Relaxed structures from a DFT study of N on Si's site at the Lomer edge dislocation in Si (Fd-3m)

They can include metastable forms and reference structures, such as a clean host or a free molecule. Learned potentials proposed many of the starting structures, and made any amorphous part.

The defect in the dipole's cell (NSi559, charge +1), relaxed in r2SCAN:
560
Lattice="19.118 -19.3038 -1.9265 19.1181 19.3038 1.9234 0 0 15.3992" pbc="T T T"
Si 19.198 -17.25 0
Si 21.212 -15.867 -0.002
Si 17.385 -15.845 -0.003
Si 15.882 -11.687 0.001
Si 19.618 -11.742 -0.001
Si 23.464 -11.731 -0.002
Si 12.048 -11.646 0.047
Si 13.997 -10.364 0.045
Si 25.446 -10.364 -0.003
Si 10.194 -10.286 -0.005
Si 17.773 -10.321 0.001
Si 21.545 -10.344 -0.002
Si 8.274 -6.473 0
Si 12.113 -6.473 -0.001
Si 15.816 -6.322 0
Si 19.527 -6.195 -0.002
Si 23.396 -6.159 -0.004
Si 27.351 -6.025 -0.003
Si 31.273 -6.025 -0.003
Si 10.193 -5.238 -0.001
Si 6.491 -5.025 0
Si 13.896 -5.025 0
Si 17.57 -4.825 -0.002
Si 21.392 -4.805 -0.003
Si 25.289 -4.729 -0.004
Si 33.335 -4.73 -0.004
Si 29.312 -4.558 -0.003
Si 9.002 -1.245 -0.001
Si 11.384 -1.245 -0.001
Si 5.411 -0.766 0
Si 14.975 -0.766 -0.001
Si 1.541 -0.712 0.001
Si 18.846 -0.712 -0.001
Si 22.722 -0.663 -0.001
Si 35.903 -0.663 -0.002
Si 26.682 -0.486 0.027
Si 31.942 -0.486 0.026
Si 18.853 -18.597 1.924
Si 17.517 -14.488 1.923
Si 21.368 -14.495 1.923
Si 19.49 -13.109 1.923
Si 23.379 -13.134 1.922
Si 15.749 -12.986 1.924
Si 10.194 -9.012 1.924
Si 14.035 -9.024 1.923
Si 17.779 -8.985 1.923
Si 21.549 -8.952 1.922
Si 25.448 -8.928 1.922
Si 29.312 -8.92 1.922
Si 8.264 -7.747 1.924
Si 12.123 -7.747 1.924
Si 15.883 -7.636 1.924
Si 19.624 -7.562 1.923
Si 23.469 -7.563 1.922
Si 27.375 -7.476 1.922
Si 10.193 -3.993 1.924
Si 6.584 -3.723 1.924
Si 13.803 -3.723 1.924
Si 17.382 -3.467 1.923
Si 21.211 -3.436 1.922
Si 25.162 -3.333 1.92
Si 33.463 -3.333 1.92
Si 29.312 -3.1 1.924
Si 8.505 -2.478 1.924
Si 11.882 -2.478 1.924
Si 4.987 -2.1 1.925
Si 15.4 -2.099 1.923
Si 19.192 -2.058 1.923
Si 23.052 -2.019 1.922
Si 35.571 -2.019 1.921
Si 27.058 -1.884 1.921
Si 31.566 -1.884 1.921
Si 7.938 1.896 1.925
Si 12.448 1.896 1.925
Si 3.937 2.022 1.926
Si 16.451 2.022 1.925
Si 20.308 2.054 1.925
Si 24.098 2.092 1.925
Si 34.526 2.093 1.923
Si 10.193 3.113 1.924
Si 6.042 3.344 1.924
Si 14.344 3.344 1.924
Si 18.293 3.437 1.924
Si 22.121 3.458 1.923
Si 25.682 3.725 1.927
Si 32.942 3.725 1.926
Si 8.256 7.488 1.924
Si 12.132 7.488 1.924
Si 16.041 7.572 1.924
Si 19.888 7.562 1.925
Si 23.623 7.617 1.925
Si 10.194 8.933 1.923
Si 14.059 8.939 1.924
Si 17.96 8.958 1.924
Si 21.733 8.983 1.926
Si 23.689 12.982 1.924
Si 16.11 13.144 1.923
Si 19.978 13.108 1.923
Si 18.114 14.499 1.923
Si 21.934 14.478 1.923
Si 27.65 2.574 2.001
Si 30.974 2.574 2.002
Si 27.458 7.658 1.97
Si 25.508 8.939 1.969
Si 29.312 4.156 2.202
Si 19.199 -17.251 3.847
Si 21.212 -15.867 3.848
Si 17.386 -15.845 3.85
Si 15.882 -11.686 3.846
Si 19.617 -11.742 3.846
Si 23.463 -11.731 3.847
Si 12.048 -11.645 3.801
Si 13.997 -10.364 3.802
Si 25.445 -10.365 3.847
Si 17.772 -10.321 3.845
Si 21.544 -10.345 3.846
Si 8.274 -6.473 3.849
Si 12.113 -6.473 3.848
Si 15.816 -6.322 3.847
Si 19.527 -6.195 3.848
Si 23.396 -6.16 3.847
Si 27.35 -6.028 3.847
Si 31.274 -6.028 3.847
Si 10.193 -5.238 3.849
Si 6.491 -5.025 3.848
Si 13.896 -5.025 3.848
Si 17.57 -4.825 3.848
Si 21.392 -4.805 3.848
Si 25.289 -4.73 3.847
Si 33.334 -4.73 3.847
Si 29.312 -4.564 3.847
Si 9.002 -1.245 3.849
Si 11.384 -1.246 3.85
Si 5.412 -0.767 3.85
Si 14.974 -0.766 3.848
Si 1.544 -0.714 3.85
Si 18.843 -0.714 3.848
Si 22.714 -0.671 3.848
Si 35.91 -0.67 3.847
Si 26.649 -0.548 3.848
Si 31.975 -0.548 3.847
Si 7.546 0.545 3.849
Si 12.84 0.545 3.849
Si 3.605 0.667 3.85
Si 16.782 0.667 3.849
Si 20.652 0.707 3.848
Si 24.522 0.762 3.848
Si 34.103 0.763 3.847
Si 28.119 1.228 3.847
Si 30.504 1.228 3.847
Si 10.193 4.576 3.849
Si 6.16 4.743 3.849
Si 14.227 4.742 3.849
Si 18.138 4.809 3.849
Si 21.988 4.815 3.849
Si 25.708 5.018 3.848
Si 32.916 5.018 3.847
N 29.312 5.212 3.848
Si 8.227 6.04 3.849
Si 12.16 6.039 3.849
Si 16.125 6.169 3.849
Si 20.015 6.194 3.848
Si 23.756 6.317 3.848
Si 27.683 6.265 3.848
Si 30.94 6.264 3.847
Si 21.726 10.319 3.848
Si 25.47 10.279 3.848
Si 14.058 10.375 3.849
Si 17.956 10.35 3.849
Si 16.037 11.74 3.848
Si 19.88 11.742 3.848
Si 23.622 11.668 3.848
Si 12.13 11.828 3.848
Si 22.122 15.836 3.848
Si 18.294 15.868 3.848
Si 20.313 17.246 3.848
Si 10.194 -10.285 3.854
Si 29.312 4.155 5.494
Si 14.012 -9.063 5.741
Si 27.649 2.574 5.693
Si 30.975 2.574 5.693
Si 27.457 7.659 5.726
Si 25.508 8.94 5.727
Si 18.851 -18.595 5.774
Si 17.579 -14.487 5.774
Si 21.394 -14.496 5.773
Si 19.53 -13.107 5.773
Si 23.395 -13.133 5.772
Si 15.826 -12.994 5.773
Si 10.194 -9.009 5.78
Si 17.774 -8.988 5.77
Si 21.547 -8.953 5.771
Si 25.447 -8.929 5.772
Si 29.312 -8.921 5.772
Si 8.262 -7.752 5.771
Si 12.124 -7.751 5.77
Si 15.862 -7.661 5.755
Si 19.62 -7.564 5.771
Si 23.467 -7.564 5.772
Si 27.375 -7.476 5.772
Si 10.193 -3.995 5.775
Si 6.584 -3.725 5.774
Si 13.803 -3.725 5.773
Si 17.383 -3.467 5.772
Si 21.211 -3.436 5.773
Si 25.162 -3.333 5.774
Si 33.463 -3.334 5.775
Si 29.312 -3.1 5.771
Si 8.505 -2.479 5.774
Si 11.882 -2.48 5.774
Si 4.987 -2.101 5.774
Si 15.399 -2.1 5.773
Si 19.192 -2.058 5.774
Si 23.052 -2.02 5.774
Si 35.571 -2.019 5.773
Si 27.058 -1.884 5.774
Si 31.566 -1.884 5.774
Si 7.938 1.895 5.774
Si 12.448 1.895 5.774
Si 3.937 2.022 5.774
Si 16.451 2.022 5.773
Si 20.307 2.052 5.772
Si 24.098 2.092 5.772
Si 34.527 2.093 5.771
Si 10.193 3.113 5.774
Si 6.042 3.344 5.774
Si 14.344 3.344 5.774
Si 18.293 3.437 5.774
Si 22.12 3.457 5.775
Si 25.682 3.725 5.769
Si 32.942 3.725 5.768
Si 8.255 7.488 5.774
Si 12.132 7.488 5.774
Si 16.041 7.572 5.773
Si 19.889 7.561 5.771
Si 23.624 7.618 5.771
Si 10.194 8.932 5.774
Si 14.059 8.939 5.773
Si 17.961 8.957 5.772
Si 21.733 8.983 5.77
Si 23.689 12.982 5.772
Si 16.11 13.143 5.774
Si 19.978 13.108 5.773
Si 18.114 14.499 5.773
Si 21.934 14.478 5.773
Si 28.127 1.337 7.648
Si 30.496 1.337 7.648
Si 29.312 5.245 7.582
Si 19.202 -17.251 7.698
Si 21.217 -15.866 7.698
Si 17.394 -15.842 7.699
Si 15.894 -11.681 7.698
Si 19.629 -11.738 7.698
Si 23.469 -11.73 7.698
Si 12.118 -11.562 7.703
Si 25.449 -10.363 7.698
Si 10.193 -10.291 7.701
Si 14.043 -10.304 7.695
Si 17.782 -10.32 7.698
Si 21.552 -10.341 7.698
Si 8.272 -6.478 7.697
Si 12.115 -6.478 7.697
Si 15.809 -6.336 7.685
Si 19.525 -6.198 7.697
Si 23.395 -6.16 7.698
Si 27.35 -6.026 7.697
Si 31.274 -6.026 7.697
Si 10.193 -5.246 7.696
Si 6.491 -5.028 7.697
Si 13.896 -5.028 7.697
Si 17.563 -4.835 7.691
Si 21.39 -4.807 7.698
Si 25.289 -4.73 7.698
Si 33.335 -4.73 7.699
Si 29.312 -4.559 7.698
Si 9.002 -1.248 7.7
Si 11.385 -1.248 7.7
Si 5.411 -0.768 7.699
Si 14.975 -0.768 7.698
Si 1.543 -0.715 7.7
Si 18.844 -0.715 7.699
Si 22.721 -0.664 7.697
Si 35.903 -0.663 7.696
Si 26.682 -0.487 7.669
Si 31.942 -0.486 7.668
Si 7.546 0.543 7.699
Si 12.84 0.543 7.699
Si 3.604 0.667 7.699
Si 16.782 0.667 7.698
Si 20.654 0.709 7.698
Si 24.528 0.774 7.698
Si 34.097 0.774 7.697
Si 10.193 4.575 7.699
Si 6.169 4.743 7.699
Si 14.218 4.742 7.699
Si 18.111 4.808 7.698
Si 21.927 4.816 7.699
Si 25.608 5.028 7.694
Si 33.015 5.028 7.693
Si 8.231 6.04 7.699
Si 12.155 6.039 7.699
Si 16.11 6.17 7.699
Si 19.976 6.197 7.699
Si 23.679 6.31 7.697
Si 27.396 6.47 7.699
Si 31.228 6.471 7.698
Si 25.493 10.241 7.666
Si 17.959 10.349 7.698
Si 21.731 10.316 7.695
Si 14.059 10.375 7.699
Si 23.643 11.643 7.68
Si 16.039 11.739 7.699
Si 19.885 11.739 7.697
Si 12.131 11.828 7.699
Si 22.122 15.836 7.698
Si 18.294 15.868 7.699
Si 20.313 17.245 7.698
Si 18.853 -18.596 9.622
Si 17.583 -14.485 9.623
Si 21.397 -14.495 9.622
Si 19.534 -13.106 9.623
Si 23.397 -13.133 9.622
Si 15.831 -12.991 9.623
Si 10.194 -9.009 9.624
Si 14.044 -9.019 9.624
Si 17.781 -8.986 9.624
Si 21.553 -8.949 9.624
Si 25.45 -8.926 9.623
Si 29.312 -8.918 9.623
Si 8.26 -7.749 9.624
Si 12.126 -7.749 9.624
Si 15.887 -7.632 9.624
Si 19.625 -7.562 9.623
Si 23.472 -7.558 9.626
Si 27.376 -7.471 9.624
Si 10.193 -4.001 9.624
Si 6.582 -3.728 9.624
Si 13.805 -3.728 9.623
Si 17.377 -3.48 9.622
Si 21.213 -3.435 9.622
Si 25.173 -3.312 9.612
Si 33.452 -3.313 9.612
Si 29.312 -3.085 9.617
Si 8.505 -2.484 9.623
Si 11.881 -2.485 9.624
Si 4.987 -2.103 9.624
Si 15.4 -2.103 9.623
Si 19.187 -2.066 9.622
Si 23.054 -2.015 9.621
Si 35.57 -2.015 9.621
Si 27.071 -1.849 9.607
Si 31.554 -1.849 9.606
Si 7.939 1.895 9.624
Si 12.448 1.895 9.623
Si 3.939 2.021 9.624
Si 16.448 2.021 9.623
Si 20.304 2.053 9.623
Si 24.101 2.105 9.622
Si 34.524 2.106 9.621
Si 27.622 2.504 9.613
Si 31.002 2.503 9.614
Si 10.193 3.113 9.624
Si 6.044 3.344 9.624
Si 14.342 3.343 9.624
Si 18.288 3.438 9.623
Si 22.112 3.461 9.624
Si 25.693 3.732 9.622
Si 32.93 3.732 9.621
Si 29.312 4.01 9.567
Si 8.257 7.489 9.624
Si 12.13 7.488 9.624
Si 16.036 7.573 9.624
Si 19.877 7.565 9.623
Si 23.611 7.623 9.622
Si 27.388 7.741 9.626
Si 10.194 8.934 9.625
Si 14.056 8.94 9.625
Si 17.953 8.961 9.625
Si 21.723 8.984 9.622
Si 25.462 8.999 9.619
Si 23.697 12.968 9.61
Si 16.111 13.143 9.625
Si 19.979 13.105 9.622
Si 18.115 14.497 9.624
Si 21.941 14.468 9.616
Si 19.202 -17.252 11.547
Si 21.217 -15.867 11.547
Si 17.394 -15.843 11.546
Si 15.893 -11.681 11.549
Si 19.628 -11.739 11.548
Si 23.469 -11.73 11.547
Si 12.118 -11.563 11.545
Si 25.449 -10.363 11.547
Si 10.193 -10.291 11.546
Si 17.782 -10.32 11.549
Si 21.551 -10.343 11.548
Si 19.527 -6.196 11.549
Si 23.404 -6.147 11.548
Si 27.353 -6.017 11.547
Si 31.272 -6.017 11.547
Si 21.392 -4.803 11.548
Si 25.3 -4.707 11.548
Si 33.324 -4.708 11.548
Si 29.312 -4.547 11.547
Si 9.002 -1.248 11.547
Si 11.384 -1.249 11.547
Si 5.411 -0.769 11.549
Si 14.975 -0.768 11.547
Si 1.545 -0.716 11.548
Si 18.843 -0.716 11.546
Si 22.721 -0.662 11.547
Si 35.904 -0.662 11.546
Si 26.668 -0.52 11.547
Si 31.956 -0.52 11.547
Si 7.546 0.543 11.548
Si 12.84 0.543 11.548
Si 3.605 0.666 11.549
Si 16.781 0.667 11.547
Si 20.652 0.707 11.546
Si 24.528 0.774 11.547
Si 34.097 0.775 11.546
Si 28.122 1.273 11.546
Si 30.501 1.273 11.547
Si 10.193 4.575 11.549
Si 6.17 4.743 11.549
Si 14.216 4.742 11.549
Si 18.109 4.809 11.548
Si 21.923 4.818 11.548
Si 25.602 5.03 11.547
Si 33.021 5.03 11.547
Si 29.312 5.23 11.547
Si 8.232 6.039 11.549
Si 12.155 6.039 11.549
Si 16.108 6.17 11.549
Si 19.972 6.197 11.548
Si 23.674 6.313 11.547
Si 27.396 6.463 11.547
Si 31.228 6.464 11.547
Si 21.724 10.319 11.548
Si 25.462 10.284 11.548
Si 14.056 10.378 11.55
Si 19.88 11.741 11.549
Si 23.619 11.672 11.548
Si 22.128 15.823 11.548
Si 18.293 15.869 11.548
Si 20.318 17.238 11.547
Si 14.043 -10.305 11.552
Si 8.271 -6.478 11.551
Si 12.115 -6.477 11.55
Si 15.81 -6.335 11.562
Si 10.193 -5.245 11.551
Si 6.49 -5.027 11.551
Si 13.897 -5.027 11.55
Si 17.565 -4.834 11.555
Si 17.953 10.353 11.551
Si 16.034 11.745 11.552
Si 12.129 11.832 11.551
Si 18.85 -18.593 13.474
Si 17.579 -14.488 13.472
Si 21.394 -14.496 13.472
Si 19.53 -13.108 13.473
Si 23.395 -13.134 13.472
Si 15.826 -12.995 13.473
Si 14.012 -9.062 13.505
Si 10.194 -9.009 13.468
Si 17.774 -8.988 13.475
Si 21.548 -8.951 13.472
Si 25.448 -8.926 13.471
Si 29.312 -8.918 13.471
Si 8.262 -7.752 13.477
Si 12.124 -7.751 13.477
Si 15.863 -7.66 13.491
Si 19.62 -7.563 13.474
Si 23.469 -7.559 13.47
Si 27.375 -7.472 13.471
Si 10.193 -3.994 13.473
Si 6.583 -3.724 13.474
Si 13.804 -3.724 13.474
Si 17.384 -3.466 13.473
Si 21.215 -3.433 13.473
Si 25.174 -3.311 13.482
Si 33.451 -3.312 13.482
Si 29.312 -3.084 13.478
Si 8.505 -2.479 13.473
Si 11.882 -2.479 13.474
Si 4.986 -2.1 13.475
Si 15.4 -2.1 13.473
Si 19.194 -2.056 13.473
Si 23.055 -2.013 13.473
Si 35.568 -2.013 13.473
Si 27.071 -1.848 13.488
Si 31.553 -1.848 13.488
Si 7.939 1.895 13.473
Si 12.448 1.894 13.473
Si 3.939 2.021 13.474
Si 16.448 2.021 13.473
Si 20.303 2.052 13.472
Si 24.101 2.105 13.473
Si 34.523 2.105 13.471
Si 27.622 2.504 13.48
Si 31.002 2.503 13.481
Si 10.193 3.112 13.473
Si 6.044 3.344 13.473
Si 14.342 3.343 13.473
Si 18.288 3.437 13.473
Si 22.112 3.46 13.471
Si 25.693 3.732 13.473
Si 32.93 3.732 13.472
Si 29.312 4.01 13.528
Si 8.257 7.488 13.474
Si 12.13 7.488 13.474
Si 16.036 7.573 13.474
Si 19.878 7.564 13.474
Si 23.612 7.622 13.473
Si 27.388 7.741 13.469
Si 10.194 8.933 13.474
Si 14.056 8.94 13.474
Si 17.954 8.959 13.474
Si 21.723 8.984 13.474
Si 25.462 8.999 13.476
Si 23.696 12.969 13.486
Si 19.977 13.107 13.475
Si 16.102 13.157 13.474
Si 18.113 14.501 13.474
Si 21.94 14.469 13.481
Si 7.545 0.545 15.399
Si 12.841 0.545 15.399
Si 3.604 0.668 15.4
Si 16.783 0.669 15.398
Si 20.656 0.711 15.398
Si 24.528 0.774 15.398
Si 34.096 0.775 15.396
Si 28.127 1.337 15.445
Si 30.496 1.337 15.446
Si 10.193 4.575 15.398
Si 6.169 4.742 15.398
Si 14.218 4.742 15.399
Si 18.111 4.808 15.398
Si 21.927 4.815 15.397
Si 25.608 5.027 15.401
Si 33.015 5.027 15.4
Si 8.231 6.039 15.398
Si 12.156 6.039 15.398
Si 16.11 6.169 15.399
Si 19.976 6.196 15.398
Si 23.679 6.309 15.397
Si 27.396 6.469 15.396
Si 31.227 6.47 15.395
Si 25.493 10.241 15.43
Si 21.731 10.316 15.4
Si 14.058 10.377 15.398
Si 17.957 10.352 15.398
Si 23.642 11.643 15.416
Si 16.037 11.744 15.396
Si 19.885 11.74 15.399
Si 12.13 11.832 15.397
Si 22.12 15.837 15.399
Si 18.291 15.872 15.399
Si 20.311 17.247 15.398
Si 29.312 5.244 15.513
